Relaxed structures from a DFT study of B on Al's site at the prismatic stacking fault on (11-20) in AlN (P63mc)

They can include metastable forms and reference structures, such as a clean host or a free molecule. Learned potentials proposed many of the starting structures, and made any amorphous part.

A guest at one site (Al119BN120), relaxed in r2SCAN:
240
Lattice="9.9579 0 0 0 10.7633 0 -2.4895 0 23.4933" pbc="T T T"
Al 0.01 0.893 0.73
N 3.086 0.895 0.724
Al 4.988 0.893 0.723
N 8.067 0.894 0.724
N 0.598 4.477 0.729
Al 2.499 4.48 0.724
N 5.577 4.479 0.724
Al 7.478 4.479 0.725
Al 0.009 6.273 0.724
N 3.087 6.275 0.721
Al 4.988 6.274 0.721
N 8.066 6.275 0.721
N 0.598 9.861 0.723
Al 2.499 9.863 0.721
N 5.577 9.862 0.72
Al 7.478 9.862 0.721
N 0.597 1.784 2.295
Al 2.498 1.788 2.284
N 5.577 1.786 2.281
Al 7.479 1.787 2.282
Al 0.009 3.579 2.287
N 3.087 3.583 2.281
Al 4.988 3.581 2.279
N 8.067 3.582 2.281
N 0.597 7.166 2.283
Al 2.498 7.169 2.278
N 5.577 7.168 2.278
Al 7.478 7.168 2.278
Al 0.009 8.963 2.277
N 3.087 8.965 2.276
Al 4.988 8.964 2.275
N 8.066 8.964 2.275
N 3.084 0.893 3.843
Al 4.987 0.889 3.838
N 8.068 0.891 3.839
Al 2.498 4.476 3.839
N 5.577 4.474 3.836
Al 7.479 4.475 3.838
Al 0.009 6.264 3.839
N 3.087 6.271 3.833
Al 4.988 6.269 3.832
N 8.067 6.269 3.832
N 0.598 9.854 3.834
Al 2.498 9.859 3.833
N 5.577 9.858 3.831
Al 7.478 9.859 3.83
Al 0.012 0.888 3.86
N 0.597 4.468 3.85
N 0.599 1.776 5.44
Al 2.5 1.789 5.405
N 5.576 1.782 5.396
Al 7.48 1.785 5.396
Al 0.009 3.57 5.414
N 3.088 3.584 5.395
Al 4.989 3.577 5.392
N 8.067 3.579 5.396
N 0.597 7.151 5.4
Al 2.497 7.166 5.389
N 5.577 7.161 5.389
Al 7.479 7.162 5.388
Al 0.009 8.951 5.383
N 3.089 8.962 5.387
Al 4.989 8.957 5.384
N 8.065 8.958 5.383
N 8.076 0.887 6.942
N 5.578 4.464 6.949
N 3.081 6.275 6.947
Al 4.983 6.257 6.939
N 8.071 6.268 6.943
N 0.607 9.846 6.923
Al 2.501 9.872 6.933
N 5.572 9.854 6.936
Al 7.47 9.866 6.928
Al 0.008 0.859 7.004
N 3.08 0.908 6.968
Al 4.993 0.886 6.955
N 0.595 4.432 6.99
Al 2.494 4.476 6.953
Al 7.481 4.475 6.951
Al 0.012 6.247 6.961
Al 2.458 1.793 8.542
N 5.646 1.773 8.503
Al 7.55 1.784 8.521
Al 4.996 3.544 8.504
N 3.089 3.569 8.5
N 8.081 3.581 8.509
N 0.608 7.195 8.505
Al 2.501 7.202 8.498
N 5.582 7.166 8.484
Al 7.475 7.189 8.488
Al 4.992 8.95 8.498
Al 0.001 8.977 8.475
N 3.091 8.985 8.497
N 8.075 8.963 8.469
Al 0.006 3.501 8.575
N 0.541 1.655 8.698
N 0.551 9.99 9.935
B -0.023 0.801 9.987
Al 5.019 0.894 10.005
N 8.3 0.914 9.998
N 3.149 0.968 10.009
N 0.619 4.44 10.024
N 5.586 4.422 10.014
Al 2.51 4.491 10.015
Al 7.481 4.489 10.017
Al 0.014 6.278 10.01
N 3.103 6.342 10.009
Al 4.996 6.275 10.009
N 8.075 6.342 10.01
N 5.626 9.812 10.002
Al 2.483 9.924 9.984
Al 7.53 9.857 10.001
N 0.556 1.033 11.623
Al 2.472 0.932 11.76
Al 7.547 0.899 11.783
N 5.64 0.974 11.787
N 3.103 4.435 11.815
N 8.08 4.432 11.816
Al 0.018 4.501 11.812
Al 4.996 4.497 11.816
Al 2.505 6.286 11.81
N 5.589 6.349 11.811
Al 7.484 6.284 11.814
N 0.609 6.361 11.808
N 3.085 9.824 11.786
N 8.082 9.801 11.807
Al 0.004 9.944 11.757
Al 5 9.883 11.797
Al 0.009 1.834 13.247
N 3.089 1.788 13.301
Al 4.996 1.818 13.303
N 8.084 1.794 13.322
N 0.612 3.609 13.329
Al 2.501 3.576 13.327
N 5.585 3.601 13.337
Al 7.478 3.572 13.329
Al 0.008 7.229 13.316
N 3.093 7.184 13.331
Al 4.985 7.209 13.327
N 8.074 7.178 13.336
N 0.601 9.02 13.289
Al 2.493 8.968 13.309
N 5.581 8.991 13.326
Al 7.476 8.957 13.325
N 0.598 0.923 14.826
Al 2.498 0.896 14.863
N 5.576 0.914 14.87
Al 7.478 0.896 14.873
Al 0.008 4.506 14.88
N 3.088 4.487 14.883
Al 4.987 4.502 14.887
N 8.067 4.485 14.884
N 0.597 6.305 14.873
Al 2.496 6.282 14.882
N 5.576 6.295 14.882
Al 7.476 6.277 14.886
Al 0.007 9.892 14.86
N 3.086 9.868 14.873
Al 4.985 9.885 14.88
N 8.066 9.868 14.879
Al 0.012 1.804 16.407
N 3.085 1.796 16.422
Al 4.988 1.802 16.429
N 8.068 1.796 16.426
N 0.598 3.6 16.429
Al 2.498 3.593 16.434
N 5.578 3.596 16.436
Al 7.479 3.591 16.437
Al 0.009 7.189 16.432
N 3.087 7.181 16.435
Al 4.988 7.185 16.437
N 8.066 7.18 16.437
N 0.597 8.987 16.418
Al 2.498 8.977 16.428
N 5.576 8.981 16.431
Al 7.478 8.976 16.434
N 0.597 0.907 17.972
Al 2.498 0.902 17.982
N 5.577 0.904 17.986
Al 7.479 0.902 17.986
N -1.891 4.487 17.993
Al 0.009 4.49 17.989
N 3.087 4.487 17.992
Al 4.988 4.49 17.993
N 0.597 6.287 17.987
Al 2.498 6.283 17.99
N 5.577 6.285 17.992
Al 7.478 6.283 17.992
N -1.891 9.87 17.99
Al 0.009 9.874 17.982
N 3.087 9.87 17.987
Al 4.988 9.873 17.989
N -1.891 1.794 19.545
Al 0.01 1.796 19.538
N 3.086 1.794 19.542
Al 4.988 1.796 19.545
N 0.598 3.592 19.544
Al 2.498 3.59 19.546
N 5.577 3.591 19.548
Al 7.478 3.59 19.548
N -1.892 7.177 19.549
Al 0.009 7.179 19.545
N 3.087 7.178 19.547
Al 4.988 7.179 19.548
N 0.597 8.976 19.539
Al 2.498 8.973 19.543
N 5.577 8.974 19.545
Al 7.478 8.973 19.546
N 0.597 0.9 21.097
Al 2.498 0.898 21.1
N 5.577 0.899 21.102
Al 7.478 0.898 21.103
N -1.892 4.483 21.106
Al 0.009 4.484 21.103
N 3.087 4.484 21.104
Al 4.988 4.484 21.105
N 0.598 6.28 21.101
Al 2.499 6.279 21.102
N 5.577 6.28 21.103
Al 7.478 6.279 21.104
N -1.891 9.866 21.103
Al 0.009 9.867 21.099
N 3.087 9.866 21.101
Al 4.988 9.867 21.102
N -1.892 1.79 22.664
Al 0.009 1.792 22.659
N 3.087 1.79 22.659
Al 4.989 1.791 22.66
N 0.598 3.587 22.659
Al 2.499 3.586 22.659
N 5.577 3.586 22.66
Al 7.478 3.585 22.663
N -1.892 7.172 22.662
Al 0.009 7.174 22.659
N 3.087 7.173 22.659
Al 4.988 7.173 22.66
N 0.598 8.969 22.656
Al 2.499 8.968 22.657
N 5.577 8.969 22.657
Al 7.478 8.968 22.659

A guest at one site (Al119BN120), relaxed in r2SCAN:
240
Lattice="9.9579 0 0 0 10.7633 0 -2.4895 0 23.4933" pbc="T T T"
Al 0.01 0.898 0.728
N 3.088 0.898 0.726
Al 4.989 0.897 0.724
N 8.067 0.898 0.725
N 0.598 4.482 0.738
Al 2.499 4.484 0.729
N 5.577 4.483 0.726
Al 7.479 4.484 0.728
Al 0.01 6.278 0.73
N 3.088 6.279 0.725
Al 4.989 6.278 0.724
N 8.067 6.279 0.725
N 0.598 9.865 0.726
Al 2.499 9.866 0.724
N 5.577 9.865 0.722
Al 7.479 9.866 0.723
N 0.599 1.794 2.286
Al 2.499 1.795 2.283
N 5.578 1.795 2.279
Al 7.479 1.796 2.28
Al 0.012 3.59 2.304
N 3.085 3.592 2.289
Al 4.988 3.59 2.284
N 8.069 3.591 2.286
N 0.598 7.172 2.289
Al 2.499 7.176 2.281
N 5.578 7.176 2.278
Al 7.479 7.176 2.28
Al 0.01 8.968 2.284
N 3.088 8.972 2.28
Al 4.989 8.97 2.278
N 8.067 8.971 2.279
Al 0.01 0.897 3.842
N 3.089 0.901 3.838
Al 4.989 0.898 3.834
N 8.067 0.9 3.835
Al 2.5 4.49 3.849
N 5.577 4.486 3.839
Al 7.48 4.488 3.841
N 3.089 6.285 3.836
Al 4.989 6.281 3.834
N 8.067 6.283 3.837
N 0.598 9.862 3.841
Al 2.498 9.869 3.836
N 5.577 9.866 3.832
Al 7.479 9.868 3.834
N 0.599 4.485 3.879
Al 0.009 6.28 3.851
N 0.606 1.798 5.389
Al 2.502 1.805 5.391
N 5.574 1.797 5.387
Al 7.476 1.802 5.385
Al 0.009 3.578 5.448
N 3.084 3.604 5.41
Al 4.996 3.595 5.401
N 8.074 3.59 5.39
N 0.598 7.16 5.419
Al 2.5 7.176 5.395
N 5.577 7.176 5.391
Al 7.481 7.181 5.392
Al 0.013 8.975 5.406
N 3.084 8.976 5.394
Al 4.987 8.971 5.388
N 8.07 8.976 5.392
Al 4.99 0.903 6.946
N 8.073 0.917 6.937
N 3.082 6.272 6.941
Al 4.993 6.259 6.937
N 8.074 6.294 6.945
Al 2.496 9.895 6.94
N 5.576 9.872 6.936
Al 7.478 9.891 6.935
N 3.078 0.927 6.958
Al 0.007 0.955 6.956
Al 2.463 4.481 6.974
N 5.628 4.475 6.95
Al 7.541 4.49 6.954
Al 0.007 6.242 6.979
N 0.597 9.908 6.951
N 0.539 4.393 7.112
N 5.63 1.805 8.483
Al 7.537 1.848 8.49
Al 2.462 1.873 8.495
N 0.54 2.013 8.494
B -0.01 3.584 8.514
N 3.135 3.606 8.485
Al 5.007 3.569 8.488
N 8.286 3.601 8.487
N 0.61 7.194 8.491
Al 2.502 7.205 8.491
N 5.583 7.174 8.482
Al 7.474 7.208 8.492
Al 0.007 8.976 8.491
N 3.097 8.985 8.484
Al 4.988 8.956 8.489
N 8.073 8.989 8.485
N 0.528 4.347 9.833
Al 5.001 0.915 9.999
Al 0.012 0.993 10.009
N 3.092 0.989 9.997
N 8.08 0.983 10.02
N 5.645 4.412 9.992
Al 2.462 4.474 9.966
Al 7.549 4.473 9.985
Al 0.001 6.239 9.959
N 3.1 6.318 9.991
Al 5.003 6.257 9.994
N 8.076 6.341 10.002
N 5.589 9.822 10.001
N 0.609 9.883 9.976
Al 2.504 9.901 9.992
Al 7.486 9.892 10.002
Al 0.009 4.423 11.746
Al 2.508 0.907 11.807
Al 7.48 0.9 11.814
N 0.613 0.986 11.811
N 5.584 0.966 11.809
N 3.087 4.386 11.771
N 8.082 4.401 11.798
Al 5 4.461 11.784
Al 2.517 6.245 11.789
N 0.619 6.263 11.755
N 5.579 6.321 11.801
Al 7.477 6.254 11.797
N 3.096 9.815 11.795
N 8.078 9.812 11.802
Al 0.015 9.9 11.784
Al 4.993 9.876 11.801
Al 0.007 1.812 13.339
N 3.098 1.781 13.34
Al 4.987 1.812 13.334
N 8.073 1.781 13.343
N 0.604 3.589 13.315
Al 2.496 3.558 13.317
N 5.584 3.593 13.328
Al 7.477 3.56 13.325
Al 0.017 7.164 13.279
N 3.089 7.155 13.313
Al 4.985 7.188 13.316
N 8.079 7.153 13.313
Al 2.496 8.942 13.307
Al 7.482 8.938 13.314
N 0.602 8.961 13.295
N 5.585 8.971 13.322
N 0.598 0.89 14.883
Al 2.497 0.877 14.886
N 5.577 0.896 14.886
Al 7.476 0.876 14.889
Al 0.007 4.489 14.87
N 3.086 4.471 14.873
Al 4.986 4.491 14.881
N 8.066 4.471 14.88
N 0.597 6.282 14.862
Al 2.495 6.264 14.875
N 5.577 6.284 14.876
Al 7.478 6.264 14.876
N 3.085 9.846 14.873
N 8.067 9.846 14.876
Al 0.009 9.857 14.868
Al 4.986 9.866 14.88
Al 0.009 1.787 16.437
N 3.087 1.784 16.436
Al 4.988 1.79 16.439
N 8.067 1.783 16.438
N 0.597 3.585 16.426
Al 2.499 3.58 16.432
N 5.576 3.586 16.433
Al 7.478 3.58 16.436
Al 0.01 7.169 16.424
N 3.087 7.164 16.429
Al 4.989 7.171 16.434
N 8.067 7.164 16.431
N 0.598 8.964 16.427
Al 2.499 8.959 16.432
N 5.577 8.966 16.434
Al 7.478 8.959 16.434
N 0.598 0.892 17.993
Al 2.499 0.891 17.993
N 5.577 0.893 17.995
Al 7.478 0.89 17.995
N -1.891 4.477 17.993
Al 0.01 4.479 17.988
N 3.087 4.477 17.989
Al 4.988 4.48 17.992
N 0.597 6.275 17.985
Al 2.498 6.272 17.988
N 5.577 6.275 17.991
Al 7.478 6.272 17.99
N -1.891 9.858 17.991
Al 0.01 9.86 17.987
N 3.087 9.858 17.989
Al 4.988 9.861 17.991
Al 0.009 1.789 19.549
N 3.088 1.788 19.548
N 0.598 3.585 19.547
Al 2.499 3.584 19.548
N 5.577 3.585 19.549
N -1.891 7.169 19.547
Al 0.01 7.17 19.544
N 3.087 7.169 19.545
Al 4.989 7.171 19.548
N 0.598 8.966 19.545
Al 2.499 8.965 19.546
N 5.577 8.966 19.548
Al 7.478 8.965 19.548
N -1.891 1.788 19.55
Al 4.988 1.79 19.55
Al 7.478 3.584 19.551
N 0.598 0.895 21.106
Al 2.499 0.894 21.105
N 5.577 0.895 21.106
Al 7.478 0.894 21.108
N -1.891 4.48 21.109
Al 0.009 4.481 21.105
N 3.087 4.48 21.104
Al 4.989 4.482 21.106
N 0.598 6.277 21.103
Al 2.499 6.276 21.103
N 5.577 6.277 21.105
Al 7.478 6.276 21.106
N -1.891 9.862 21.105
Al 0.01 9.863 21.103
N 3.087 9.862 21.102
Al 4.989 9.863 21.104
N -1.891 1.791 22.664
Al 0.009 1.792 22.662
N 3.088 1.792 22.66
Al 4.989 1.793 22.662
N 0.597 3.588 22.664
Al 2.499 3.587 22.663
N 5.578 3.588 22.664
Al 7.479 3.587 22.67
N -1.891 7.172 22.664
Al 0.01 7.173 22.661
N 3.088 7.173 22.659
Al 4.989 7.173 22.661
N 0.598 8.969 22.66
Al 2.499 8.968 22.66
N 5.577 8.969 22.661
Al 7.478 8.968 22.663

A guest at one site (Al119BN120), relaxed in r2SCAN:
240
Lattice="9.9579 0 0 0 10.7633 0 -2.4895 0 23.4933" pbc="T T T"
Al 0.011 0.896 0.748
N 3.084 0.897 0.734
Al 4.987 0.896 0.729
N 8.068 0.897 0.73
N 0.597 4.478 0.735
Al 2.498 4.482 0.727
N 5.577 4.482 0.724
Al 7.478 4.482 0.726
Al 0.009 6.274 0.729
N 3.087 6.277 0.725
Al 4.988 6.277 0.723
N 8.067 6.276 0.724
N 0.598 9.863 0.73
Al 2.498 9.864 0.727
N 5.577 9.865 0.724
Al 7.478 9.865 0.724
N 0.598 1.789 2.324
Al 2.499 1.794 2.294
N 5.576 1.792 2.285
Al 7.479 1.792 2.285
Al 0.008 3.584 2.296
N 3.088 3.588 2.282
Al 4.988 3.587 2.28
N 8.066 3.587 2.282
N 0.598 7.166 2.287
Al 2.498 7.172 2.281
N 5.577 7.172 2.279
Al 7.478 7.172 2.279
Al 0.009 8.964 2.283
N 3.088 8.967 2.281
Al 4.988 8.967 2.278
N 8.066 8.966 2.278
Al 4.994 0.9 3.846
N 8.072 0.891 3.831
Al 2.498 4.477 3.841
N 5.576 4.481 3.836
Al 7.479 4.483 3.837
N 3.082 6.277 3.838
Al 4.985 6.276 3.834
N 8.069 6.277 3.834
N 0.606 9.864 3.828
Al 2.502 9.869 3.834
N 5.573 9.866 3.83
Al 7.473 9.866 3.828
Al 0.006 0.879 3.888
N 3.082 0.905 3.853
N 0.597 4.461 3.864
Al 0.012 6.277 3.851
Al 2.464 1.772 5.423
N 5.628 1.783 5.396
Al 7.541 1.785 5.399
Al 0.007 3.547 5.426
N 3.081 3.565 5.388
Al 4.994 3.568 5.385
N 8.073 3.59 5.389
N 0.598 7.214 5.4
Al 2.499 7.19 5.388
N 5.576 7.181 5.383
Al 7.478 7.185 5.381
Al 0.006 9.024 5.395
N 3.08 8.987 5.401
Al 4.993 8.979 5.393
N 8.072 8.976 5.378
N 0.533 1.69 5.56
B -0.023 0.889 6.926
N 3.131 0.903 6.932
Al 5.007 0.886 6.929
N 8.277 0.902 6.931
N 0.605 4.49 6.934
Al 2.501 4.494 6.929
N 5.574 4.477 6.931
Al 7.473 4.497 6.929
Al 0.005 6.28 6.928
N 3.09 6.285 6.931
Al 4.987 6.27 6.928
N 8.064 6.289 6.931
Al 2.46 9.926 6.929
N 5.627 9.875 6.931
Al 7.54 9.897 6.929
N 0.531 10.067 6.93
N 0.544 1.689 8.295
Al 2.465 1.794 8.44
Al 0.008 3.526 8.442
N 5.634 1.777 8.465
Al 7.539 1.805 8.465
Al 4.994 3.55 8.48
N 3.091 3.573 8.472
N 8.08 3.597 8.471
N 0.604 7.202 8.464
Al 2.498 7.207 8.478
N 5.583 7.174 8.478
Al 7.478 7.202 8.484
Al 0.005 9.001 8.469
N 3.088 8.992 8.459
Al 4.993 8.959 8.472
N 8.079 8.981 8.484
Al 0.019 0.873 9.94
Al 4.998 0.9 9.989
N 3.086 0.971 9.982
N 8.088 0.954 9.999
N 0.608 4.382 9.982
N 5.586 4.417 9.999
Al 2.506 4.472 9.996
Al 7.485 4.481 9.997
Al 0.018 6.27 9.982
N 3.092 6.335 9.994
Al 4.991 6.272 9.997
N 8.08 6.334 9.997
N 0.618 9.803 10.002
N 5.582 9.807 10
Al 2.51 9.874 9.997
Al 7.479 9.872 10.003
Al 2.5 0.906 11.793
Al 7.489 0.9 11.8
N 0.604 0.979 11.772
N 5.589 0.968 11.797
N 3.099 4.418 11.801
N 8.076 4.416 11.801
Al 0.015 4.474 11.792
Al 4.996 4.485 11.804
N 0.608 6.328 11.788
Al 2.505 6.269 11.799
N 5.588 6.34 11.801
Al 7.486 6.271 11.801
N 3.099 9.815 11.8
N 8.075 9.807 11.804
Al 0.014 9.884 11.797
Al 4.995 9.878 11.804
Al 0.011 1.816 13.313
N 3.094 1.785 13.328
Al 4.988 1.816 13.323
N 8.075 1.784 13.332
N 0.606 3.598 13.329
Al 2.498 3.567 13.325
N 5.585 3.598 13.333
Al 7.478 3.566 13.327
Al 0.011 7.194 13.312
N 3.093 7.167 13.325
Al 4.987 7.197 13.322
N 8.075 7.165 13.327
Al 7.478 8.948 13.324
N 0.605 8.981 13.321
Al 2.499 8.952 13.319
N 5.584 8.98 13.329
N 0.597 0.905 14.875
Al 2.497 0.887 14.882
N 5.577 0.905 14.882
Al 7.477 0.887 14.885
Al 0.008 4.495 14.883
N 3.087 4.477 14.883
Al 4.987 4.495 14.887
N 8.066 4.476 14.884
N 0.598 6.289 14.877
Al 2.497 6.271 14.883
N 5.577 6.289 14.881
Al 7.477 6.27 14.884
Al 0.008 9.874 14.881
N 3.087 9.857 14.881
Al 4.986 9.876 14.885
N 8.066 9.856 14.883
Al 0.01 1.795 16.435
N 3.087 1.79 16.436
Al 4.988 1.796 16.439
N 8.066 1.789 16.439
N 0.598 3.591 16.436
Al 2.499 3.586 16.438
N 5.577 3.591 16.438
Al 7.478 3.585 16.44
Al 0.009 7.177 16.435
N 3.087 7.172 16.436
Al 4.988 7.178 16.438
N 8.066 7.171 16.437
N 0.598 8.973 16.435
Al 2.499 8.967 16.437
N 5.577 8.973 16.438
Al 7.478 8.967 16.439
N 0.597 0.899 17.994
Al 2.498 0.896 17.994
N 5.577 0.899 17.996
Al 7.478 0.896 17.997
N -1.892 4.482 17.997
Al 0.009 4.484 17.994
N 3.087 4.482 17.995
Al 4.988 4.485 17.996
N 0.598 6.28 17.993
Al 2.498 6.277 17.993
N 5.577 6.28 17.995
Al 7.478 6.277 17.995
N -1.892 9.864 17.996
Al 0.009 9.866 17.993
N 3.087 9.864 17.994
Al 4.988 9.867 17.995
N 3.087 7.173 19.55
N -1.892 1.791 19.556
Al 0.009 1.793 19.552
N 3.087 1.791 19.551
Al 4.988 1.793 19.553
N 0.598 3.588 19.551
Al 2.498 3.587 19.551
N 5.577 3.588 19.552
Al 7.478 3.586 19.554
N -1.892 7.173 19.552
Al 0.009 7.175 19.55
Al 4.988 7.175 19.551
N 0.598 8.97 19.55
Al 2.499 8.969 19.55
N 5.577 8.97 19.551
Al 7.478 8.969 19.552
N 0.597 0.897 21.11
Al 2.498 0.896 21.108
N 5.577 0.897 21.109
Al 7.478 0.896 21.115
N -1.892 4.481 21.112
Al 0.009 4.483 21.108
N 3.087 4.482 21.107
Al 4.988 4.483 21.108
N 0.597 6.278 21.106
Al 2.498 6.277 21.106
N 5.577 6.278 21.107
Al 7.478 6.277 21.109
N -1.892 9.864 21.109
Al 0.009 9.865 21.107
N 3.087 9.865 21.106
Al 4.988 9.865 21.107
N -1.892 1.79 22.678
Al 0.009 1.792 22.668
N 3.087 1.791 22.665
Al 4.989 1.792 22.666
N 0.597 3.587 22.664
Al 2.498 3.586 22.663
N 5.577 3.587 22.664
Al 7.477 3.585 22.669
N -1.892 7.172 22.666
Al 0.009 7.174 22.663
N 3.087 7.174 22.662
Al 4.988 7.174 22.662
N 0.598 8.969 22.664
Al 2.499 8.969 22.662
N 5.577 8.969 22.662
Al 7.478 8.969 22.666

A guest at one site (Al119BN120), relaxed in r2SCAN:
240
Lattice="9.9579 0 0 0 10.7633 0 -2.4895 0 23.4933" pbc="T T T"
Al 0.01 0.892 0.732
N 3.089 0.895 0.729
Al 4.988 0.895 0.726
N 8.066 0.894 0.725
Al 2.499 4.485 0.741
N 5.576 4.483 0.731
Al 7.479 4.483 0.732
Al 0.008 6.275 0.743
N 3.088 6.279 0.729
Al 4.989 6.278 0.727
N 8.067 6.278 0.729
N 0.598 9.858 0.734
Al 2.498 9.863 0.728
N 5.577 9.863 0.726
Al 7.479 9.863 0.727
N 0.598 4.481 0.772
N 0.607 1.794 2.276
Al 2.503 1.797 2.281
N 5.574 1.796 2.278
Al 7.474 1.795 2.276
Al 0.007 3.572 2.337
N 3.082 3.596 2.301
Al 4.994 3.593 2.293
N 8.073 3.583 2.28
N 0.598 7.154 2.31
Al 2.499 7.169 2.288
N 5.576 7.174 2.283
Al 7.48 7.174 2.283
Al 0.013 8.97 2.299
N 3.083 8.968 2.286
Al 4.986 8.969 2.281
N 8.07 8.969 2.282
N 3.082 0.914 3.847
Al 4.994 0.909 3.84
N 8.073 0.904 3.824
Al 0.007 0.955 3.844
N 5.628 4.478 3.841
Al 7.541 4.477 3.847
N 3.081 6.256 3.833
Al 4.994 6.262 3.832
N 8.073 6.282 3.834
N 0.598 9.908 3.845
Al 2.499 9.881 3.836
N 5.577 9.875 3.829
Al 7.479 9.877 3.829
Al 2.464 4.464 3.87
Al 0.007 6.241 3.873
N 0.534 4.386 4.007
Al 2.464 1.848 5.379
N 5.628 1.81 5.38
Al 7.541 1.821 5.379
N 0.534 2.002 5.381
B -0.019 3.591 5.381
N 3.132 3.592 5.38
Al 5.01 3.587 5.378
N 8.277 3.592 5.381
N 0.605 7.189 5.379
Al 2.503 7.178 5.378
N 5.574 7.175 5.38
Al 7.475 7.183 5.378
Al 0.008 8.982 5.379
N 3.09 8.972 5.38
Al 4.989 8.97 5.378
N 8.066 8.977 5.38
N 0.533 4.379 6.749
Al 0.006 0.949 6.913
N 3.081 0.923 6.912
Al 4.992 0.901 6.915
N 8.073 0.912 6.934
Al 2.462 4.472 6.884
N 5.628 4.471 6.916
Al 7.539 4.486 6.908
Al 0.005 6.234 6.881
N 3.081 6.263 6.924
Al 4.992 6.253 6.922
N 8.073 6.289 6.923
N 0.598 9.903 6.913
Al 2.497 9.891 6.919
N 5.577 9.869 6.928
Al 7.478 9.887 6.925
Al 0.008 3.556 8.426
N 0.605 7.15 8.441
N 0.614 1.788 8.482
Al 2.503 1.82 8.481
N 5.582 1.788 8.477
Al 7.475 1.816 8.486
N 3.09 3.606 8.453
Al 4.994 3.572 8.467
N 8.081 3.592 8.476
Al 2.499 7.192 8.471
N 5.584 7.166 8.47
Al 7.479 7.197 8.475
Al 4.986 8.949 8.478
Al 0.013 8.95 8.461
N 3.091 8.979 8.467
N 8.077 8.978 8.471
Al 0.015 0.889 9.997
Al 4.995 0.892 10.002
N 3.099 0.958 10
N 8.076 0.956 10.004
N 0.608 4.434 9.951
N 5.586 4.423 9.995
Al 2.506 4.496 9.983
Al 7.485 4.489 9.993
Al 0.013 6.279 9.983
N 3.1 6.348 9.999
Al 4.996 6.278 9.999
N 8.075 6.344 9.999
N 0.608 9.793 9.996
N 5.588 9.799 10.002
Al 2.505 9.865 9.999
Al 7.486 9.865 10
Al 2.506 0.89 11.805
Al 7.484 0.889 11.808
N 0.609 0.953 11.802
N 5.588 0.956 11.807
N 3.093 4.417 11.794
N 8.08 4.416 11.797
Al 0.019 4.482 11.781
Al 4.993 4.484 11.8
N 0.608 6.335 11.792
Al 2.505 6.273 11.801
N 5.588 6.338 11.805
Al 7.486 6.272 11.804
N 3.098 9.799 11.804
N 8.077 9.798 11.806
Al 0.016 9.862 11.803
Al 4.995 9.865 11.807
Al 0.01 1.811 13.324
N 3.095 1.782 13.333
Al 4.988 1.812 13.328
N 8.075 1.781 13.334
N 0.604 3.595 13.32
Al 2.498 3.564 13.321
N 5.585 3.595 13.33
Al 7.48 3.564 13.323
Al 0.01 7.189 13.322
N 3.095 7.161 13.331
Al 4.988 7.192 13.328
N 8.075 7.16 13.333
Al 2.499 8.944 13.327
Al 7.478 8.943 13.328
N 0.606 8.972 13.332
N 5.585 8.975 13.335
N 0.598 0.902 14.884
Al 2.497 0.885 14.888
N 5.577 0.903 14.886
Al 7.477 0.884 14.889
Al 0.008 4.49 14.882
N 3.087 4.472 14.882
Al 4.987 4.49 14.887
N 8.066 4.472 14.884
N 0.598 6.283 14.883
Al 2.497 6.265 14.887
N 5.577 6.284 14.886
Al 7.477 6.265 14.889
Al 0.008 9.871 14.887
N 3.087 9.854 14.885
Al 4.987 9.873 14.889
N 8.067 9.854 14.886
Al 0.01 1.793 16.441
N 3.088 1.787 16.44
Al 4.989 1.793 16.442
N 8.067 1.787 16.442
N 0.598 3.589 16.438
Al 2.499 3.583 16.44
N 5.577 3.589 16.441
Al 7.479 3.583 16.443
Al 0.01 7.173 16.44
N 3.087 7.168 16.44
Al 4.989 7.174 16.442
N 8.067 7.168 16.442
N 0.598 8.969 16.44
Al 2.499 8.964 16.442
N 5.577 8.97 16.441
Al 7.478 8.964 16.443
N 0.598 0.896 17.998
Al 2.499 0.894 17.998
N 5.577 0.896 17.999
Al 7.478 0.894 18
N -1.892 4.479 18.002
Al 0.009 4.482 17.998
N 3.087 4.479 17.998
Al 4.989 4.482 17.999
N 0.598 6.277 17.998
Al 2.499 6.275 17.998
N 5.577 6.277 17.999
Al 7.478 6.274 18
N -1.891 9.861 18
Al 0.009 9.864 17.998
N 3.088 9.862 17.998
Al 4.989 9.864 17.998
N -1.891 1.79 19.556
Al 0.009 1.792 19.555
N 3.088 1.791 19.553
Al 4.989 1.792 19.555
N 0.597 3.587 19.556
Al 2.499 3.585 19.555
N 5.578 3.587 19.556
Al 7.479 3.585 19.562
N -1.891 7.17 19.558
Al 0.009 7.172 19.555
N 3.088 7.171 19.554
Al 4.989 7.173 19.555
N 0.598 8.968 19.554
Al 2.499 8.967 19.554
N 5.577 8.968 19.554
Al 7.478 8.966 19.557
N 0.598 0.896 21.111
Al 2.499 0.895 21.109
N 5.577 0.896 21.11
Al 7.478 0.895 21.113
N -1.892 4.48 21.125
Al 0.009 4.482 21.115
N 3.088 4.481 21.112
Al 4.99 4.482 21.113
N 0.598 6.277 21.111
Al 2.499 6.276 21.11
N 5.577 6.277 21.111
Al 7.478 6.275 21.116
N -1.891 9.862 21.114
Al 0.009 9.864 21.11
N 3.088 9.864 21.109
Al 4.989 9.864 21.11
N -1.891 1.791 22.67
Al 0.009 1.792 22.668
N 3.088 1.792 22.664
Al 4.989 1.793 22.665
N 0.595 3.588 22.674
Al 2.498 3.587 22.67
N 5.579 3.588 22.671
Al 7.48 3.587 22.689
N -1.892 7.169 22.675
Al 0.009 7.173 22.668
N 3.088 7.173 22.665
Al 4.989 7.173 22.666
N 0.598 8.968 22.666
Al 2.499 8.967 22.664
N 5.578 8.967 22.665
Al 7.478 8.965 22.67
